Relaxed surfaces of PdTe4 (Pmna)

Miller indices refer to the conventional cell with roughly a = 7.4 Å, b = 7.2 Å, c = 5.5 Å. A slab's termination, or an adsorbate's site, needn't be the most stable one. Unless it was free, the lattice is the bulk crystal's, which may come from another functional.

A (010) slab (4 Pd and 16 Te atoms), relaxed in r2SCAN+rVV10:
20
Lattice="5.4518 0 0 0 7.3576 0 0 0 25.3864" pbc="T T F"
Te 1.766 0 7.13
Te 0.96 3.679 7.13
Te 4.089 1.839 7.737
Te 4.089 5.518 7.737
Pd 0.007 0 9.173
Pd 2.719 3.679 9.173
Te 1.363 1.839 10.63
Te 1.363 5.518 10.63
Te 3.706 0 11.225
Te 4.471 3.679 11.225
Te 1.745 0 14.161
Te 0.981 3.679 14.161
Te 4.089 1.839 14.757
Te 4.089 5.518 14.757
Pd 5.445 0 16.214
Pd 2.733 3.679 16.214
Te 1.363 1.839 17.649
Te 1.363 5.518 17.649
Te 3.686 0 18.257
Te 4.492 3.679 18.257
